Relaxed crystal structures

Zn2GeSiN4 (P21), relaxed in r2SCAN:
{"group": "P2_1", "cell": {"a": 5.343, "b": 5.098, "c": 6.342, "beta": 90.25}, "sites": [["Zn", "2a", 0.0787, 0, 0.3721], ["Zn", "2a", 0.4106, 0.5009, 0.8788], ["Ge", "2a", 0.4245, 0.503, 0.3704], ["Si", "2a", 0.0742, -0.0011, 0.8786], ["N", "2a", 0.0573, 0.3423, 0.9035], ["N", "2a", 0.091, 0.4007, 0.3482], ["N", "2a", 0.3864, 0.8991, 0.8603], ["N", "2a", 0.4361, 0.8653, 0.3879]]}

Ag2MgGeO4 (Pc), relaxed in r2SCAN:
{"group": "Pn", "cell": {"a": 7.08, "b": 5.579, "c": 5.582, "beta": 89.88}, "sites": [["Ag", "2a", 0, 0.6919, 0], ["Ag", "2a", 0.7757, 0.1866, 0.005], ["Mg", "2a", 0.2611, 0.1791, -0.0011], ["Ge", "2a", 0.5116, 0.6771, -0.0006], ["O", "2a", 0.5515, 0.7063, 0.308], ["O", "2a", 0.2061, 0.2104, 0.3394], ["O", "2a", 0.9819, 0.6264, 0.4249], ["O", "2a", 0.8073, 0.1582, 0.4256]]}

Na2MgGeO4 (Pc), relaxed in r2SCAN:
{"group": "Pn", "cell": {"a": 7.121, "b": 5.624, "c": 5.33, "beta": 89.94}, "sites": [["Na", "2a", 0, 0.6732, 0], ["Na", "2a", 0.7446, 0.1796, 0.002], ["Mg", "2a", 0.2501, 0.1835, 0.0131], ["Ge", "2a", 0.4973, 0.6833, 0.0174], ["O", "2a", 0.5251, 0.7072, 0.3444], ["O", "2a", 0.2018, 0.2062, 0.3739], ["O", "2a", 0.969, 0.6188, 0.4368], ["O", "2a", 0.796, 0.1523, 0.4324]]}
